Relaxed structures: amorphous SiO2/HfO2 with an oxide layer of 50% In and 50% W

Each slab has the added oxide between SiO2 below and HfO2 above. Learned potentials melted, quenched and relaxed it. DFT then relaxed only its middle, for up to 12 steps.

A slab (Hf24In4O114Si24W4), relaxed in r2SCAN:
170
Lattice="10.5 0 0 0 10.5 0 0 0 30" pbc="T T F"
O 1.109 0.936 5.331
O 3.78 10.468 5.252
O 9.047 0.356 5.541
O 6.567 9.819 5.511
O 8.426 7.992 5.669
Si 2.573 0.771 6.012
Si 8.095 9.594 6.043
Si 10.237 1.318 6.166
O 10.096 2.97 6.176
O 6.473 6.124 6.168
Si 5.128 10.182 6.176
O 3.135 2.263 6.35
O 8.878 5.301 6.415
Si 7.968 6.648 6.525
O 5.051 3.951 6.695
O 5.435 1.147 6.858
Si 4.541 2.48 7.146
Si 9.962 4.317 7.138
O 4.681 8.892 7.061
Si 5.628 5.337 7.318
O 0.673 5.413 7.418
O 2.347 10.496 7.447
O 10.433 0.871 7.72
O 8.275 9.634 7.656
O 2.32 7.533 7.836
O 4.578 6.407 7.926
O 7.896 7.128 8.094
Si 3.906 7.888 8.075
Si 0.96 6.769 8.311
O 10.276 7.886 8.299
O 6.603 4.826 8.517
Si 1.273 0.52 8.552
O 9.624 3.639 8.585
Si 8.754 8.41 8.608
O 4.354 2.448 8.753
O 1.788 1.933 9.148
O 3.946 8.622 9.529
Si 3.081 2.697 9.731
O 1.09 9.937 9.723
O 2.782 4.277 9.837
O 1.096 6.318 9.839
Si 6.919 5.112 10.099
O 8.807 8.9 10.129
Si 9.491 3.861 10.177
O 6.366 9.386 10.163
O 8.531 5.154 10.262
O 6.311 6.544 10.527
Si 1.676 5.09 10.698
Si 4.869 9.152 10.728
O 8.812 2.57 10.876
O 0.382 4.108 10.992
Si 7.655 9.361 11.153
O 3.236 2.165 11.252
O 6.417 4.133 11.341
Si 0.843 9.921 11.336
O 4.666 0.085 11.436
O 0.001 0.76 11.648
O 7.98 0.258 11.895
O 4.784 8.045 11.931
Si 9.093 1.435 11.985
O 2.237 5.713 12.039
Si 6.135 7.155 12.023
O 0.254 8.578 11.955
Si 3.418 0.813 12.093
O 2.263 10.213 12.065
O 7.35 8.218 12.258
Si 6.812 4.499 12.918
O 8.394 4.8 13.036
In 1.169 7.109 12.953
O 6.088 6.01 13.163
O 3.421 3.941 13.355
O 9.172 2.054 13.509
O 3.559 1.244 13.683
O 6.341 3.464 14.058
In 9.926 4.107 14.086
O 2.224 8.283 14.354
W 3.057 2.81 14.538
O 0.579 5.842 14.502
O 8.202 7.399 14.525
O 1.217 2.988 14.701
O 0.278 10.254 14.715
O 6.808 0.366 14.776
In 8.756 0.751 15.139
W 1.287 9.105 15.599
W 7.015 7.165 15.714
O 4.15 3.385 15.863
O 6.595 5.416 15.934
O 5.834 8.619 15.86
Hf 6.246 3.422 16.107
O 0.121 7.941 16.24
Si 6.247 10.242 16.163
O 9.931 4.256 16.283
O 2.364 1.537 16.456
Hf 0.788 5.93 16.55
O 4.923 0.6 16.645
O 9.943 1.071 16.75
O 7.716 2.418 16.87
Hf 0.614 2.685 16.891
O 2.532 6.811 16.947
O 2.481 9.495 16.938
O 8.032 7.412 17.119
O 7.499 10.218 17.188
O 1.865 4.284 17.296
W 3.33 0.773 17.84
O 5.618 3.825 18.048
In 3.737 4.723 18.121
O 4.944 6.606 18.341
O 10.264 6.279 18.401
Hf 8.601 1.179 18.491
Hf 3.299 7.828 18.499
O 10.106 2.783 18.582
O 9.618 9.712 18.632
O 3.866 2.249 18.657
O 4.241 9.735 18.668
Hf 8.688 7.941 18.945
O 1.882 0.546 18.973
Hf 9.028 4.447 19.023
O 6.779 0.867 19.392
O 7.742 6.012 19.414
O 2.635 5.926 19.495
O 7.725 3.142 19.662
O 1.733 8.308 19.654
Hf 5.769 2.759 19.94
O 7.04 8.427 19.863
Hf 5.908 6.463 20.104
Hf 0.491 10.001 20.087
Hf 0.891 6.449 20.198
Hf 5.646 9.914 20.176
O 9.694 0.929 20.494
O 5.012 4.629 20.518
O 10.087 4.838 20.583
O 4.594 8.05 20.58
O 9.928 8.033 20.593
O 4.694 1.133 20.711
O 0.652 2.877 22.248
O 0.655 6.373 22.246
O 0.654 9.874 22.248
O 5.905 2.877 22.253
O 5.905 6.378 22.254
O 5.908 9.874 22.252
O 3.38 2.879 22.45
O 8.626 2.878 22.441
O 3.378 6.38 22.448
O 8.628 6.38 22.441
O 3.377 9.881 22.45
O 8.629 9.878 22.442
Hf 4.494 1.13 22.741
Hf 9.743 1.13 22.73
Hf 4.494 4.631 22.738
Hf 9.742 4.629 22.727
Hf 4.492 8.132 22.74
Hf 9.744 8.129 22.729
Hf 1.906 2.878 23.834
Hf 7.159 2.876 23.835
Hf 1.906 6.376 23.834
Hf 7.161 6.379 23.835
Hf 1.904 9.878 23.835
Hf 7.162 9.875 23.835
O 0.613 1.128 24.203
O 5.867 1.128 24.21
O 0.613 4.629 24.202
O 5.866 4.631 24.211
O 0.612 8.129 24.203
O 5.866 8.133 24.21
O 3.053 1.129 24.265
O 8.309 1.127 24.257
O 3.054 4.629 24.262
O 8.307 4.629 24.254
O 3.052 8.129 24.263
O 8.309 8.127 24.258

A slab (Hf24In4O114Si24W4), relaxed in r2SCAN:
170
Lattice="10.5 0 0 0 10.5 0 0 0 30" pbc="T T F"
O 0.8 4.905 5.305
O 2.121 7.28 5.289
O 3.674 9.359 5.594
O 4.831 1.484 5.699
O 0.813 2.128 5.651
O 10.127 7.461 5.66
O 3.021 3.514 5.766
Si 0.868 6.426 5.873
O 6.137 9.443 5.93
Si 1.425 3.586 6.054
O 0.05 10.174 6.063
Si 4.831 10.38 6.173
Si 3.241 7.932 6.261
O 5.405 4.219 6.439
O 4.287 6.705 6.445
Si 4.372 2.923 6.454
Si 9.913 8.779 6.614
O 6.742 6.724 6.682
Si 0.687 0.964 6.8
O 8.355 8.876 6.844
Si 6.857 8.357 6.926
Si 5.452 5.758 7.052
O 2.126 0.716 7.543
O 1.055 6.288 7.492
O 1.073 3.748 7.629
O 2.691 8.242 7.778
O 4.603 10.493 7.765
O 10.264 1.556 8.024
O 4.023 2.496 7.998
O 0.096 8.623 8.076
Si 3.498 0.993 8.395
Si 1.317 7.613 8.382
O 6.269 8.581 8.412
O 5.309 5.519 8.659
Si 0.381 2.865 8.783
O 9.569 3.36 9.643
O 1.636 2.777 9.845
O 6.874 3.759 9.762
O 1.478 7.101 9.885
Si 6.273 9.067 9.913
O 3.624 0.943 10.005
Si 5.57 4.725 10.048
O 6.076 0.155 10.117
O 7.794 8.809 10.331
O 4.16 3.977 10.414
Si 8.306 3.766 10.568
O 5.037 8.361 10.753
Si 2.684 3.436 10.93
Si 4.913 0.805 11.01
O 8.631 5.285 11.081
O 10.223 8.488 11.074
O 6.09 5.701 11.29
Si 1.148 7.838 11.277
O 1.957 4.79 11.488
O 2.406 8.838 11.476
Si 8.733 8.747 11.627
O 5.593 2.007 11.812
Si 3.966 8.832 11.897
O 8.002 2.958 11.965
Si 7.534 5.956 12.078
O 2.799 2.452 12.193
O 4.391 10.358 12.234
O 8.008 7.492 12.41
O 8.858 10.048 12.499
O 1.004 6.885 12.591
Si 6.759 2.486 12.936
Si 1.639 5.444 12.898
O 4.086 7.948 13.224
O 7.554 5.368 13.579
O 0.589 4.47 13.742
In 4.04 2.35 13.762
O 5.733 3.438 13.799
O 2.942 5.672 13.842
O 7.235 1.392 13.981
O 0.236 1.629 14.114
In 8.715 0.092 14.383
Si 3.755 6.952 14.434
O 3.312 0.639 14.887
In 7.254 6.805 14.927
W 0.648 3.08 14.963
O 2.577 3.286 15.079
O 5.155 6.656 15.173
O 7.806 8.789 15.166
O 2.986 7.571 15.741
O 1.084 9.542 15.826
O 9.566 3.276 15.919
W 2.199 0.347 16.233
O 8.97 0.269 16.46
O 10.39 6.504 16.475
O 1.208 1.815 16.57
O 1.151 4.368 16.645
O 8.115 5.109 16.744
O 5.189 9.317 16.892
O 4.128 2.376 17.008
O 3.98 5.206 17.042
O 6.798 7.241 16.973
Hf 7.359 9.393 17.043
W 3.004 3.769 17.055
In 1.362 7.811 17.102
O 6.72 1.054 17.178
W 9.819 4.945 17.227
Hf 4.655 7.412 17.207
Hf 8.558 1.817 17.676
O 3.001 10.498 17.789
Hf 5.034 0.595 18.128
O 9.763 3.415 18.447
O 8.552 8.636 18.415
O 3.038 7.607 18.454
Hf 7.333 6.182 18.649
O 2.535 3.646 18.78
O 9.529 5.839 18.833
O 0.783 8.757 18.796
O 6.366 4.524 18.902
O 9.684 0.864 19.07
O 5.613 7.191 19.107
O 6.217 9.908 19.118
O 7.649 2.1 19.523
O 4.592 1.744 19.783
Hf 9.702 9.562 19.808
Hf 2.288 8.303 20.322
Hf 9.817 2.674 20.45
Hf 6.288 3.277 20.388
Hf 2.935 2.668 20.511
O 7.857 6.888 20.487
Hf 6.242 8.503 20.515
O 1.121 1.88 20.55
O 1.01 6.873 20.751
O 0.386 4.336 20.939
Hf 9.769 6.086 20.883
O 4.273 9.025 20.945
O 4.383 4.016 21.033
O 8.104 4.146 21.042
O 8.013 9.491 21.042
O 0.895 9.566 21.056
O 2.648 2.822 22.631
O 6.145 2.824 22.633
O 9.647 2.818 22.635
O 2.647 8.07 22.647
O 6.146 8.071 22.647
O 9.646 8.067 22.645
O 2.648 0.096 22.834
O 6.15 0.096 22.837
O 9.648 0.091 22.839
O 2.647 5.348 22.832
O 6.153 5.348 22.837
O 9.65 5.346 22.832
Hf 0.898 4.234 23.117
Hf 4.399 4.236 23.117
Hf 7.9 4.234 23.12
Hf 0.899 9.482 23.13
Hf 4.398 9.483 23.13
Hf 7.897 9.481 23.132
Hf 2.649 1.572 24.216
Hf 6.149 1.572 24.218
Hf 9.649 1.567 24.219
Hf 2.649 6.815 24.226
Hf 6.15 6.817 24.228
Hf 9.65 6.814 24.226
O 0.899 0.424 24.649
O 4.399 0.425 24.647
O 0.901 2.862 24.588
O 4.395 2.864 24.588
O 7.894 2.861 24.59
O 0.898 5.668 24.648
O 4.398 5.669 24.646
O 0.899 8.109 24.602
O 4.397 8.109 24.602
O 7.894 8.108 24.604
O 7.899 0.423 24.652
O 7.904 5.668 24.651

A slab (Hf24In4O114Si24W4), relaxed in r2SCAN:
170
Lattice="10.5 0 0 0 10.5 0 0 0 30" pbc="T T F"
O 8.537 1.519 5.296
O 7.627 9.33 5.333
O 7.318 6.586 5.398
O 9.685 7.836 5.529
O 0.241 3.421 5.639
O 8.149 4.062 5.571
O 1.026 5.926 5.803
O 5.529 4.662 5.943
Si 7.677 0.293 6.027
Si 9.214 2.897 5.955
Si 8.112 7.9 5.963
Si 7.079 5.138 6.133
O 2.837 4.144 6.191
Si 1.261 4.443 6.44
Si 0.442 7.311 6.381
O 6.146 0.677 6.461
O 1.574 8.473 6.647
Si 4.309 4.074 6.869
O 4.557 2.524 7.181
O 8.451 0.153 7.445
O 9.367 2.627 7.553
O 7.882 7.853 7.584
O 7.405 5.312 7.725
Si 5.653 1.527 7.78
O 10.353 6.924 7.832
O 3.285 7.091 7.945
Si 2.449 8.462 8.031
O 0.984 4.418 8.06
Si 8.473 1.536 8.313
O 4.376 4.827 8.303
O 7.002 2.208 8.383
O 3.362 9.729 8.378
Si 7.291 6.694 8.573
O 5.745 7.101 8.721
Si 4.351 6.326 8.879
O 5.032 0.877 9.101
Si 0.086 7.568 9.322
O 1.531 8.275 9.336
O 9.045 1 9.708
Si 0.566 4.681 9.65
Si 4.326 10.081 9.704
O 9.697 8.846 9.848
O 7.995 6.359 9.951
O 0.07 6.188 10.144
O 9.861 3.696 10.281
O 5.607 9.204 10.281
O 0.965 0.445 10.398
O 1.95 4.531 10.397
O 3.924 6.476 10.433
Si 9.949 10.364 10.427
O 3.367 10.252 11.002
Si 2.218 0.847 11.38
O 2.988 2.241 11.35
Si 7.566 6.179 11.5
O 6.032 5.667 11.675
Si 9.2 3.507 11.771
Si 6.263 8.877 11.755
Si 4.663 6.536 11.864
O 7.499 7.776 11.937
O 9.398 10.371 11.951
O 8.183 2.236 12.111
In 2.747 4.092 12.128
O 8.486 4.966 12.13
O 6.787 10.306 12.348
O 5.019 8.019 12.423
Si 8.166 0.653 12.653
O 10.497 3.152 12.732
O 1.502 0.816 12.875
O 3.643 5.843 12.916
Si 0.866 2.095 13.628
O 2.132 3.116 14.028
O 8.447 0.533 14.255
O 2.471 7.831 14.636
O 5.458 5.687 14.762
O 0.141 1.638 14.972
W 3.952 6.78 15.074
O 5.08 8.227 15.155
O 10.149 8.982 15.171
O 2.934 5.201 15.337
Si 2.433 3.719 15.559
W 9.679 0.126 15.698
O 8.918 5.487 15.699
O 0.96 3.923 16.215
In 6.826 5.378 16.232
O 3.532 2.793 16.257
Hf 1.454 8.549 16.266
O 0.77 6.648 16.537
O 5.6 0.227 16.604
O 3.153 9.688 16.741
O 6.673 3.446 16.898
W 10.217 5.18 16.863
O 3.712 7.021 16.927
O 0.652 10.477 16.869
O 8.462 0.124 16.968
Hf 5.243 2.047 17.095
Hf 5.162 8.859 17.052
O 6.774 7.204 17.153
O 9.369 3.813 17.745
In 2.33 0.067 18.43
O 1.485 8.394 18.424
O 9.67 6.119 18.515
O 1.687 2.211 18.617
O 6.581 9.036 18.717
O 6.627 1.607 18.752
O 4.083 2.057 18.8
O 1.581 5.033 18.759
Hf 7.816 7.191 18.915
O 4.08 8.601 18.889
O 9.177 8.775 18.88
O 4.02 4.969 18.962
O 7.077 5.224 18.952
O 9.146 1.656 19.105
Hf 7.862 3.288 19.056
Hf 2.821 6.941 19.071
Hf 8.039 10.488 19.202
W 2.636 3.553 19.399
O 1.23 10.436 20.151
Hf 0.101 8.693 20.31
Hf 5.329 1.631 20.447
In 0.159 1.721 20.444
Hf 5.522 5.284 20.386
Hf 10.498 5.38 20.357
Hf 5.332 8.871 20.441
O 1.324 6.967 20.519
O 6.494 7.118 20.484
O 6.38 3.426 20.599
O 6.591 0.025 20.721
O 1.349 3.593 20.741
O 9.172 3.759 20.672
O 4.03 0.025 20.834
O 3.988 6.907 20.794
O 9.233 6.962 20.845
O 3.833 3.367 20.87
O 9.252 10.302 20.898
O 5.13 1.732 22.5
O 10.383 1.727 22.52
O 5.128 5.236 22.502
O 10.381 5.231 22.523
O 5.128 8.742 22.498
O 10.382 8.734 22.522
O 2.601 1.734 22.704
O 7.855 1.728 22.708
O 2.599 5.235 22.7
O 7.856 5.232 22.71
O 2.599 8.735 22.701
O 7.855 8.731 22.706
Hf 3.717 3.485 22.983
Hf 8.97 3.48 23.005
Hf 3.716 6.987 22.981
Hf 8.971 6.983 23.005
Hf 3.718 10.485 22.982
Hf 8.973 10.48 23.002
Hf 1.137 1.731 24.102
Hf 6.378 1.73 24.088
Hf 1.137 5.233 24.103
Hf 6.378 5.233 24.089
Hf 1.137 8.733 24.103
Hf 6.378 8.734 24.087
O 2.284 3.484 24.517
O 5.085 3.487 24.456
O 7.524 3.48 24.52
O 10.34 3.482 24.479
O 2.286 6.983 24.519
O 5.086 6.992 24.452
O 7.526 6.983 24.522
O 10.341 6.984 24.48
O 2.286 10.482 24.52
O 5.086 10.489 24.459
O 7.528 10.479 24.521
O 10.342 10.484 24.48

A slab (Hf24In4O114Si24W4), relaxed in r2SCAN:
170
Lattice="10.5 0 0 0 10.5 0 0 0 30" pbc="T T F"
O 0.289 7.352 5.378
O 8.168 8.371 5.376
O 7.539 0.433 5.536
O 5.524 9.154 5.508
O 8.546 5.795 5.585
O 2.95 8.216 5.582
O 7.878 3.098 5.912
Si 9.219 7.242 5.91
Si 7.068 9.426 5.978
O 3.415 0.221 6.238
Si 4.06 9.236 6.237
O 9.895 1.526 6.305
O 10.325 4.081 6.283
Si 1.636 7.568 6.304
Si 8.265 1.59 6.413
O 1.94 2.366 6.431
Si 8.732 4.411 6.404
Si 0.412 2.685 6.848
O 2.099 6.208 7.077
Si 2.875 1.327 7.282
O 9.375 7.399 7.528
O 1.203 8.597 7.494
O 7.112 9.356 7.61
O 4.313 8.902 7.788
O 4.19 2.051 7.928
O 8.316 4.594 7.948
O 7.849 1.303 7.992
O 9.588 9.929 8.242
Si 10.303 8.498 8.291
O 1.874 0.763 8.472
O 0.317 2.795 8.476
O 5.764 4.244 8.477
O 3.12 4.274 8.502
Si 2.657 5.803 8.551
Si 8.041 10.284 8.577
Si 4.426 3.384 8.83
O 3.954 6.67 9.007
Si 7.254 4.469 9.19
Si 4.169 8.252 9.233
Si 0.956 1.69 9.47
O 1.413 5.855 9.56
O 10.45 8.022 9.831
O 2.888 8.797 10.033
O 7.45 5.83 10.124
O 5.504 8.607 10.073
O 7.521 10.232 10.085
O 10.446 0.743 10.32
O 7.503 3.268 10.31
O 4.433 3.013 10.379
O 1.754 2.516 10.623
Si 0.587 6.732 10.614
Si 6.148 9.847 10.85
O 5.149 0.594 11.08
O 9.889 5.838 11.217
Si 8.303 5.963 11.529
Si 4.718 2.064 11.624
Si 2.522 8.593 11.616
Si 0.183 0.151 11.819
O 1.612 7.241 11.753
O 1.527 9.8 11.947
Si 7.446 3.186 11.968
Si 1.822 2.413 12.235
O 9.411 9.747 12.221
O 6.675 9.448 12.346
O 5.901 2.806 12.436
O 8.152 7.362 12.37
O 3.876 8.603 12.431
O 7.833 4.708 12.457
O 3.38 1.954 12.561
O 8.31 2.046 12.696
O 0.64 1.422 12.751
Si 8.173 8.911 12.848
O 1.572 3.82 13.006
In 4.902 9.347 13.983
O 8.091 9.419 14.379
O 5.612 0.725 14.504
In 7.737 1.135 14.458
O 5.609 7.441 14.523
O 5.26 4.472 14.556
O 1.565 5.999 14.68
W 1.502 4.209 14.86
O 2.914 9.257 14.981
O 0.221 2.884 15.189
O 3.046 3.509 15.311
Hf 4.996 2.519 15.493
W 5.59 5.944 15.502
O 9.811 7.902 15.694
O 7.028 2.612 15.788
O 8.964 0.494 16.15
O 3.573 1.108 16.215
O 7.16 5.595 16.277
W 8.765 9.124 16.496
In 0.889 6.86 16.568
W 2.855 10.012 16.574
O 0.926 4.771 16.674
O 4.3 6.004 16.724
O 7.165 8.578 16.68
O 1.011 0.082 16.759
Hf 0.025 1.888 16.937
O 4.361 9.209 17.215
O 5.14 3.41 17.274
In 7.356 3.878 17.542
O 1.831 8.357 17.653
O 9.439 3.329 17.999
O 1.593 2.603 18.098
O 9.411 8.828 18.233
O 9.934 6.15 18.306
O 5.892 0.928 18.499
O 9.835 0.871 18.629
Hf 4.225 4.689 18.552
O 2.669 0.134 18.713
Hf 0.597 4.473 18.747
O 2.376 5.578 18.684
O 6.006 5.47 18.752
Hf 0.727 9.845 18.865
Hf 4.926 9.788 19.049
O 6.504 8.639 19.413
O 7.486 3.203 19.595
O 4.065 3.066 19.779
Hf 2.372 1.818 19.964
Hf 9.544 7.12 19.964
O 4.003 8.187 19.959
Hf 5.939 1.984 20.105
Hf 9.205 2.086 20.061
Hf 5.931 6.935 20.118
Hf 2.424 7.057 20.109
O 0.744 8.307 20.164
O 0.551 3.104 20.282
O 0.563 5.8 20.539
O 4.141 5.762 20.545
O 0.859 0.503 20.574
O 4.293 0.596 20.602
O 7.682 0.845 20.637
O 7.811 6.241 20.554
O 2.449 1.812 22.212
O 5.946 1.809 22.21
O 9.449 1.807 22.21
O 2.442 7.06 22.206
O 5.949 7.058 22.208
O 9.451 7.057 22.208
O 2.447 4.534 22.401
O 5.949 4.532 22.402
O 9.448 4.529 22.397
O 2.449 9.786 22.403
O 5.948 9.782 22.4
O 9.449 9.782 22.399
Hf 0.699 0.402 22.693
Hf 4.199 0.403 22.694
Hf 7.699 0.4 22.692
Hf 4.198 5.65 22.689
Hf 7.7 5.649 22.69
Hf 0.697 5.652 22.69
Hf 2.448 3.067 23.794
Hf 5.948 3.064 23.793
Hf 9.448 3.065 23.792
Hf 2.447 8.314 23.79
Hf 5.948 8.315 23.79
Hf 9.448 8.314 23.791
O 0.699 1.774 24.166
O 4.199 1.775 24.167
O 7.698 1.773 24.162
O 0.696 4.216 24.219
O 4.197 4.216 24.219
O 7.7 4.215 24.22
O 0.698 7.023 24.164
O 4.194 7.025 24.157
O 7.7 7.023 24.16
O 0.697 9.465 24.22
O 4.199 9.465 24.22
O 7.697 9.464 24.219

A slab (Hf24In4O114Si24W4), relaxed in r2SCAN:
170
Lattice="10.5 0 0 0 10.5 0 0 0 30" pbc="T T F"
O 8.62 4.161 5.24
O 5.714 4.137 5.432
O 0.747 5.16 5.398
O 2.702 7.331 5.525
O 5.277 7.773 5.712
O 7.341 6.293 5.849
O 3.892 2.138 5.86
Si 7.195 4.681 5.91
O 3.81 9.864 6.037
Si 10.064 4.243 6.059
O 3.202 4.806 6.148
Si 2.022 5.938 6.114
Si 4.367 3.67 6.282
Si 3.845 8.242 6.279
O 0.061 2.708 6.409
O 7.486 8.92 6.498
Si 6.628 7.547 6.565
O 9.301 0.423 6.678
Si 3.911 0.792 6.818
Si 8.727 9.537 7.329
O 7.202 4.192 7.448
O 9.757 8.275 7.411
Si 9.943 1.676 7.533
O 9.688 4.899 7.511
O 1.394 6.51 7.497
O 2.667 0.768 7.828
O 5.21 1.019 7.814
O 4.679 3.568 7.872
O 3.847 7.892 7.883
O 6.277 7.185 8.132
Si 0.535 7.675 8.218
Si 8.517 4.153 8.368
O 8.979 2.593 8.484
O 1.433 8.998 8.461
O 0.371 0.977 8.664
Si 5.148 2.332 8.8
O 8.257 10.079 8.779
Si 1.675 0.043 8.865
Si 4.896 7.31 8.99
O 6.547 2.6 9.575
O 4.207 5.958 9.633
O 10.445 7.1 9.605
O 8.237 4.996 9.678
O 4.054 2.208 9.979
O 5.034 8.33 10.236
O 2.291 0.066 10.349
Si 8.425 10.005 10.41
O 1.696 5.641 10.802
Si 3.302 5.653 10.973
O 9.962 10.057 11.038
O 7.663 0.788 11.093
Si 7.05 2.268 11.095
Si 0.367 6.546 11.063
O 7.797 8.7 11.088
Si 8.328 4.893 11.272
Si 4.177 2.685 11.522
O 8.188 3.308 11.618
O 3.764 4.247 11.64
O 9.718 5.585 11.704
Si 4.527 8.197 11.769
Si 2.734 0.178 11.895
O 7.017 5.617 11.891
O 3.543 6.931 11.945
O 5.714 2.452 12.02
O 0.581 7.85 12.007
O 3.927 9.617 12.205
O 3.184 1.679 12.313
Si 0.17 9.381 12.358
O 5.731 7.785 12.787
O 1.459 10.254 12.784
In 7.747 8.962 13.102
Si 6.601 6.44 13.21
O 9.701 9.456 13.693
O 6.548 10.437 13.917
O 7.809 7.088 13.997
O 5.682 5.442 14.144
O 1.034 6.053 14.286
O 4.488 0.837 15.098
O 7.611 3.759 15.565
W 6.127 10.068 15.635
W 6.106 4.546 15.708
O 4.995 8.697 15.805
O 2.271 2.444 15.934
O 1.359 8.324 15.858
In 9.959 9.246 15.897
W 0.727 6.181 15.957
O 7.729 9.408 16.027
O 4.875 3.31 16.105
O 9.726 7.152 16.345
O 0.063 4.498 16.39
W 3.76 1.667 16.509
In 0.33 2.522 16.757
In 3.134 8.385 16.801
O 9.938 0.639 16.908
O 2.36 6.14 16.916
O 6.185 5.71 17.042
O 2.93 0.115 17.133
O 5.899 0.724 17.092
O 3.932 2.167 18.36
O 3.904 7.593 18.546
O 0.906 1.943 18.714
O 7.98 1.803 18.859
O 7.978 4.548 18.946
O 7.985 7.045 18.919
O 0.788 7.131 18.891
O 7.957 9.792 18.906
O 0.882 4.635 18.97
O 4.403 4.884 19.003
O 0.922 9.871 18.987
Hf 9.653 0.584 19.133
Hf 6.326 5.792 19.142
Hf 2.569 5.966 19.106
Hf 6.333 0.544 19.155
Hf 2.586 0.593 19.236
O 4.442 10.153 19.173
Hf 9.659 5.912 19.321
O 5.995 2.12 20.372
Hf 0.916 3.25 20.424
Hf 7.924 3.164 20.399
Hf 4.333 3.358 20.361
O 6 7.34 20.412
Hf 7.898 8.441 20.429
Hf 4.33 8.532 20.401
Hf 0.875 8.452 20.458
O 9.723 2.046 20.61
O 2.681 2.09 20.61
O 2.645 7.298 20.679
O 2.631 4.611 20.849
O 6.199 4.583 20.848
O 9.643 7.285 20.802
O 9.63 9.824 20.847
O 9.648 4.574 20.895
O 2.602 9.838 20.897
O 6.264 9.833 20.883
O 0.897 3.434 22.541
O 4.396 3.439 22.538
O 7.904 3.434 22.541
O 0.901 8.683 22.549
O 4.4 8.688 22.546
O 7.909 8.683 22.549
O 0.896 0.711 22.744
O 4.398 0.713 22.738
O 7.901 0.71 22.743
O 0.899 5.962 22.742
O 4.4 5.966 22.734
O 7.901 5.962 22.738
Hf 9.65 4.849 23.026
Hf 2.65 4.851 23.022
Hf 6.149 4.852 23.022
Hf 2.647 10.1 23.031
Hf 6.148 10.1 23.03
Hf 9.65 10.097 23.035
Hf 0.897 2.189 24.129
Hf 4.397 2.189 24.123
Hf 7.899 2.186 24.127
Hf 0.9 7.434 24.133
Hf 4.402 7.435 24.128
Hf 7.903 7.433 24.132
O 2.647 3.484 24.497
O 6.146 3.483 24.493
O 9.648 3.482 24.502
O 6.15 6.289 24.549
O 2.649 8.731 24.505
O 6.151 8.731 24.502
O 9.653 8.73 24.511
O 2.648 1.043 24.553
O 6.146 1.043 24.551
O 9.647 1.041 24.557
O 2.654 6.289 24.55
O 9.649 6.287 24.554
